Relaxed surfaces of Zn9Co8Ir15 (P3m1)

Miller indices refer to the conventional cell with roughly a = 5.4 Å, c = 16.8 Å. A slab's termination, or an adsorbate's site, needn't be the most stable one. Unless it was free, the lattice is the bulk crystal's, which may come from another functional.

A (0001) slab (8 Co, 15 Ir and 9 Zn atoms, net moment 20.1 μB), relaxed in RPBE with the first 16 atoms held:
32
Lattice="5.4851 0 0 -2.7426 4.7502 0 0 0 29.2177" pbc="T T F"
Zn 0 0 5.859
Zn 2.743 0.001 5.857
Zn 1.372 2.375 5.857
Zn 4.113 2.375 5.857
Ir 1.371 0.792 8.113
Ir 4.114 0.792 8.113
Ir 0 3.167 8.107
Ir 2.743 3.167 8.113
Co 0 0 10.184
Co -1.366 2.378 10.182
Co 1.366 2.378 10.182
Co 0 4.744 10.182
Ir 1.372 0.792 12.248
Ir 4.113 0.792 12.248
Ir 0 3.167 12.247
Ir 2.743 3.166 12.248
Zn 0 0 14.449
Zn -1.367 2.378 14.446
Zn 1.367 2.378 14.446
Zn 0 4.745 14.446
Ir 1.385 0.799 16.618
Ir 4.101 0.799 16.618
Ir 2.743 3.151 16.618
Ir 0 3.167 16.678
Zn 0 0 18.726
Co -1.361 2.381 18.748
Co 1.361 2.381 18.748
Co 0 4.738 18.748
Co 0 3.167 20.672
Ir 1.394 0.805 20.781
Ir 4.091 0.805 20.781
Ir 2.743 3.141 20.781

A (0001) slab with N added as an adsorbate (24 Co, 45 Ir, 1 N and 27 Zn atoms, net moment 59.8 μB), relaxed in RPBE with the first 48 atoms held:
97
Lattice="0 9.5005 0 -8.2277 4.7502 0 0 0 29.2177" pbc="T T F"
Zn 0 0 5.859
Zn -4.113 2.375 5.857
Zn -1.372 2.375 5.857
Zn -5.485 4.751 5.857
Zn -2.743 4.75 5.859
Zn 0 4.751 5.857
Zn -6.855 7.125 5.857
Zn -4.115 7.125 5.857
Zn -1.37 7.125 5.857
Zn -5.485 9.5 5.859
Zn -2.743 9.502 5.857
Zn -6.857 11.875 5.857
Ir -1.371 0.792 8.113
Ir -5.485 3.167 8.107
Ir -2.743 3.167 8.113
Ir 0 3.167 8.107
Ir -6.856 5.542 8.113
Ir -4.114 5.542 8.113
Ir -1.371 5.542 8.113
Ir -5.485 7.917 8.113
Ir -2.743 7.917 8.107
Ir 0 7.917 8.113
Ir -6.856 10.292 8.113
Ir -4.114 10.292 8.113
Co 0 0 10.184
Co -4.119 2.378 10.182
Co -1.366 2.378 10.182
Co -5.485 4.744 10.182
Co 0 4.744 10.182
Co -2.743 4.75 10.184
Co -6.862 7.129 10.182
Co -4.108 7.129 10.182
Co -1.377 7.129 10.182
Co -5.485 9.5 10.184
Co -2.743 9.494 10.182
Co -6.851 11.879 10.182
Ir -1.372 0.792 12.248
Ir -5.485 3.167 12.247
Ir -2.743 3.166 12.248
Ir 0 3.167 12.247
Ir -6.856 5.542 12.248
Ir -4.114 5.542 12.248
Ir -1.371 5.542 12.248
Ir -5.485 7.916 12.248
Ir -2.743 7.917 12.247
Ir 0 7.916 12.248
Ir -6.857 10.292 12.248
Ir -4.113 10.292 12.248
Zn -4.119 2.378 14.436
Zn -1.365 2.373 14.442
Zn -5.49 4.746 14.442
Zn 0 4.745 14.436
Zn -2.743 4.75 14.444
Zn -6.862 7.124 14.442
Zn -4.109 7.128 14.436
Zn -1.373 7.131 14.442
Zn -5.485 9.5 14.444
Zn -2.738 9.496 14.442
Zn -6.855 11.882 14.442
Zn 0 0 14.452
Ir -1.382 0.798 16.629
Ir -2.74 3.144 16.6
Ir -6.845 5.548 16.629
Ir -4.134 5.551 16.6
Ir -1.353 5.555 16.6
Ir -5.487 7.895 16.6
Ir 0 7.904 16.629
Ir -6.875 10.305 16.6
Ir -4.093 10.302 16.6
Ir -5.482 3.165 16.666
Ir 0 3.17 16.666
Ir -2.745 7.916 16.666
Co -4.109 2.372 18.714
Co -1.36 2.384 18.742
Co -5.483 4.736 18.742
Zn -2.743 4.75 18.696
Co 0 4.756 18.714
Co -6.868 7.134 18.742
Co -4.119 7.122 18.714
Co -1.384 7.131 18.742
Zn -5.485 9.5 18.696
Co -2.744 9.487 18.742
Co -6.844 11.881 18.742
Zn 0 0 18.761
Co -5.421 3.13 20.652
Co 0 3.241 20.652
Co -2.807 7.88 20.652
Ir -1.449 0.836 20.841
Ir -2.741 3.154 20.759
Ir -4.126 5.547 20.759
Ir -6.779 5.587 20.841
Ir -1.361 5.55 20.759
Ir 0 7.828 20.841
Ir -5.487 7.904 20.759
Ir -6.867 10.3 20.759
Ir -4.102 10.297 20.759
N 0 0 21.849

A (0001) slab with O added as an adsorbate (24 Co, 45 Ir, 1 O and 27 Zn atoms, net moment 59.4 μB), relaxed in RPBE with the first 48 atoms held:
97
Lattice="0 9.5005 0 -8.2277 4.7502 0 0 0 29.2177" pbc="T T F"
Zn 0 0 5.859
Zn -4.113 2.375 5.857
Zn -1.372 2.375 5.857
Zn -5.485 4.751 5.857
Zn -2.743 4.75 5.859
Zn 0 4.751 5.857
Zn -6.855 7.125 5.857
Zn -4.115 7.125 5.857
Zn -1.37 7.125 5.857
Zn -5.485 9.5 5.859
Zn -2.743 9.502 5.857
Zn -6.857 11.875 5.857
Ir -1.371 0.792 8.113
Ir -5.485 3.167 8.107
Ir -2.743 3.167 8.113
Ir 0 3.167 8.107
Ir -6.856 5.542 8.113
Ir -4.114 5.542 8.113
Ir -1.371 5.542 8.113
Ir -5.485 7.917 8.113
Ir -2.743 7.917 8.107
Ir 0 7.917 8.113
Ir -6.856 10.292 8.113
Ir -4.114 10.292 8.113
Co 0 0 10.184
Co -4.119 2.378 10.182
Co -1.366 2.378 10.182
Co -5.485 4.744 10.182
Co 0 4.744 10.182
Co -2.743 4.75 10.184
Co -6.862 7.129 10.182
Co -4.108 7.129 10.182
Co -1.377 7.129 10.182
Co -5.485 9.5 10.184
Co -2.743 9.494 10.182
Co -6.851 11.879 10.182
Ir -1.372 0.792 12.248
Ir -5.485 3.167 12.247
Ir -2.743 3.166 12.248
Ir 0 3.167 12.247
Ir -6.856 5.542 12.248
Ir -4.114 5.542 12.248
Ir -1.371 5.542 12.248
Ir -5.485 7.916 12.248
Ir -2.743 7.917 12.247
Ir 0 7.916 12.248
Ir -6.857 10.292 12.248
Ir -4.113 10.292 12.248
Zn -4.113 2.38 14.442
Zn -1.368 2.38 14.442
Zn -8.226 4.749 14.447
Zn -5.478 4.745 14.442
Zn -0.003 4.745 14.442
Zn -6.86 7.128 14.437
Zn -4.106 7.122 14.442
Zn -1.375 7.122 14.442
Zn -5.483 9.499 14.447
Zn -2.741 9.492 14.437
Zn -6.848 11.878 14.437
Zn -2.741 4.749 14.454
Ir -1.387 0.804 16.601
Ir -2.738 3.152 16.633
Ir -6.829 5.549 16.601
Ir -4.12 5.546 16.633
Ir -1.356 5.546 16.633
Ir -5.478 7.89 16.601
Ir -6.875 10.299 16.601
Ir -4.09 10.305 16.601
Ir -8.227 12.64 16.601
Ir -5.481 3.164 16.67
Ir -8.223 7.914 16.67
Ir -2.738 7.915 16.67
Co -4.117 2.383 18.745
Co -1.356 2.383 18.745
Zn -8.222 4.747 18.693
Co -5.474 4.732 18.745
Co -6.855 7.125 18.718
Co -4.093 7.125 18.745
Co -1.38 7.125 18.745
Co -8.227 9.483 18.745
Zn -5.48 9.497 18.693
Co -2.737 9.491 18.718
Co -6.846 11.875 18.718
Zn -2.737 4.747 18.781
Co -8.159 7.877 20.657
Co -2.735 7.984 20.657
Co -5.54 12.628 20.657
Ir -1.371 0.805 20.755
Ir -6.833 5.534 20.755
Ir -5.467 7.9 20.755
Ir -0.005 7.9 20.754
Ir -6.868 10.285 20.755
Ir -4.102 10.305 20.754
Ir -2.736 3.049 20.853
Ir -4.207 5.596 20.852
Ir -1.267 5.595 20.853
O -2.737 4.747 21.965
